Relaxed point defects in In4PSb3 (I-42m)

Each is one defect in a periodic cell, named by the atoms that it adds and removes. Nearby atoms may have rearranged, and its site needn't be the most stable one. Unless it was free, the lattice is the bulk crystal's, which may come from another functional.

In in place of one Sb atom (In65P16Sb47, charge -2), relaxed in r2SCAN+rVV10:
128
Lattice="0 -12.7217 -12.6905 -12.7217 0 -12.6905 12.7217 0 -12.6905" pbc="T T T"
In -1.654 -11.065 -33.123
In 0.002 -12.719 -31.734
Sb 0.005 -6.379 -31.728
In 1.663 -11.07 -30.348
In -4.623 -11.035 -30.202
In -1.684 -8.097 -30.2
Sb 3.162 -12.676 -28.562
Sb -6.356 -9.553 -28.556
Sb 0.057 -9.566 -28.563
Sb -3.172 -6.367 -28.558
Sb 6.36 -9.547 -28.542
Sb 3.181 -6.368 -28.546
Sb 0.007 -3.184 -28.547
In -1.469 -11.254 -26.931
In 4.882 -11.275 -26.887
In -7.839 -11.239 -26.881
In -4.882 -7.842 -26.892
In 1.452 -7.843 -26.889
In -1.487 -4.884 -26.882
P -6.359 -12.715 -25.377
Sb -9.548 -9.55 -25.373
Sb -3.167 -9.554 -25.407
Sb 3.188 -9.538 -25.399
Sb 9.541 -9.537 -25.374
P -6.36 -6.363 -25.381
P -0.009 -6.363 -25.38
P 6.363 -6.361 -25.375
Sb -3.174 -3.172 -25.376
Sb 3.184 -3.183 -25.375
P 0.001 0.001 -25.359
In 7.846 -11.262 -23.878
In -4.871 -11.235 -23.885
In 1.486 -11.24 -23.891
In -7.842 -7.844 -23.875
In -1.489 -7.848 -23.886
In 4.877 -7.846 -23.871
In -4.878 -4.879 -23.876
In 1.46 -4.879 -23.879
In -11.239 -11.241 -23.83
In -1.483 -1.479 -23.834
Sb 3.183 -12.718 -22.208
Sb 9.55 -12.674 -22.197
Sb -6.359 -9.55 -22.212
Sb 0.004 -9.542 -22.213
Sb 6.372 -9.541 -22.212
Sb 12.681 -9.548 -22.195
Sb -9.546 -6.365 -22.204
Sb -3.176 -6.365 -22.211
Sb 3.177 -6.357 -22.211
Sb 9.54 -6.374 -22.205
Sb 0.041 -3.176 -22.204
Sb 6.346 -3.183 -22.21
Sb 3.169 -0.048 -22.192
In -8.089 -11.026 -20.56
In -11.016 -8.1 -20.551
In -4.661 -8.065 -20.55
In -8.061 -4.66 -20.55
In -1.704 -4.629 -20.563
In -4.629 -1.698 -20.562
In -1.705 -11.02 -20.55
In 4.669 -11.017 -20.539
In 1.699 -8.056 -20.538
In 8.059 -8.063 -20.52
In 4.656 -4.666 -20.525
In 1.647 -1.661 -20.435
P -9.502 -9.515 -19.027
P -3.182 -9.545 -19.035
P 3.18 -9.541 -19.032
P 9.528 -9.525 -19.032
Sb -6.358 -6.36 -19.043
Sb 6.359 -6.362 -19.036
Sb -0.006 -6.347 -19.044
P -9.537 -3.181 -19.034
P -3.209 -3.207 -19.034
P 3.19 -3.202 -19.035
P 9.544 -3.185 -19.03
Sb -6.344 0.001 -19.042
Sb 6.345 -0.006 -19.04
In -1.649 -1.657 -17.659
In -4.673 -11.028 -17.537
In 1.698 -11.021 -17.525
In -8.042 -8.051 -17.531
In -1.701 -8.051 -17.536
In 4.666 -8.06 -17.522
In -11.02 -4.672 -17.534
In -4.67 -4.667 -17.538
In 8.058 -4.667 -17.524
In 1.684 -4.632 -17.512
In -8.046 -1.697 -17.534
In 4.623 -1.696 -17.515
Sb -3.182 -12.719 -15.862
Sb -0.008 -9.54 -15.859
Sb -3.179 -6.354 -15.858
Sb 3.172 -6.361 -15.867
Sb -6.354 -3.179 -15.854
Sb -0.055 -3.165 -15.868
Sb 6.356 -3.177 -15.867
Sb -3.157 -0.057 -15.875
Sb -9.54 -0.004 -15.862
In -1.477 -11.247 -14.182
In -4.878 -7.839 -14.197
In 1.484 -7.841 -14.191
In -7.841 -4.881 -14.197
In -1.452 -4.885 -14.193
In 4.881 -4.886 -14.201
In -11.245 -1.474 -14.182
In -4.879 -1.452 -14.196
In 1.472 -1.477 -14.237
In 7.836 -1.487 -14.196
P 0.012 -6.362 -12.684
Sb -3.186 -3.189 -12.703
Sb 3.171 -3.175 -12.711
P 0.002 -0.003 -12.698
P 6.362 -0.011 -12.686
In -1.456 -7.844 -11.182
In -4.876 -4.878 -11.174
In 1.493 -4.878 -11.188
In -7.847 -1.456 -11.185
In -1.482 -1.485 -11.199
In 4.874 -1.489 -11.194
Sb -0.004 -3.184 -9.518
Sb 6.36 -3.175 -9.521
Sb -3.183 -0.01 -9.518
In 1.705 -1.706 -7.857
In -1.701 -4.674 -7.846
In -4.67 -1.712 -7.847
Sb 0 -0.001 -6.351
In -1.696 -1.703 -4.832
